Relaxed crystal structures

Bi2Te3 (R-3m), relaxed in optB88-vdW:
{"group": "R-3m", "cell": {"a": 4.449, "c": 31.474}, "sites": [["Bi", "6c", 0, 0, 0.3988], ["Te", "6c", 0, 0, 0.213], ["Te", "3a", 0, 0, 0]]}

BiSbTeS2 (R3m), relaxed in r2SCAN+rVV10:
{"group": "R3m", "cell": {"a": 4.088, "c": 28.863}, "sites": [["S", "3a", 0, 0, 0], ["Bi", "3a", 0, 0, 0.3948], ["S", "3a", 0, 0, 0.7772], ["Sb", "3a", 0, 0, 0.6056], ["Te", "3a", 0, 0, 0.2113]]}

BiAsTeS2 (R3m), relaxed in r2SCAN+rVV10:
{"group": "R3m", "cell": {"a": 3.965, "c": 28.289}, "sites": [["S", "3a", 0, 0, 0], ["Bi", "3a", 0, 0, 0.397], ["S", "3a", 0, 0, 0.7834], ["As", "3a", 0, 0, 0.6091], ["Te", "3a", 0, 0, 0.2196]]}

Bi2TeSeS (R3m), relaxed in r2SCAN+rVV10:
{"group": "R3m", "cell": {"a": 4.182, "c": 29.558}, "sites": [["Se", "3a", 0, 0, 0], ["Bi", "3a", 0, 0, 0.3968], ["S", "3a", 0, 0, 0.7759], ["Bi", "3a", 0, 0, 0.6005], ["Te", "3a", 0, 0, 0.2062]]}

BiSbTeS2 (Pnma), relaxed in r2SCAN+rVV10:
{"group": "Pnma", "cell": {"a": 12.688, "b": 4.055, "c": 11.601}, "sites": [["Bi", "4c", 0.6375, 0.75, 0.477], ["Sb", "4c", 0.5377, 0.25, 0.1909], ["Te", "4c", 0.634, 0.75, 0.0523], ["S", "4c", 0.6935, 0.25, 0.323], ["S", "4c", 0.4552, 0.75, 0.3757]]}

BiSbTeS2 (R-3m), relaxed in r2SCAN+rVV10:
{"group": "R-3m", "cell": {"a": 4.086, "c": 58.162}, "sites": [["S", "6c", 0, 0, 0.357], ["Bi", "6c", 0, 0, 0.0474], ["S", "6c", 0, 0, 0.7456], ["Sb", "6c", 0, 0, 0.4415], ["Te", "6c", 0, 0, 0.1388]]}
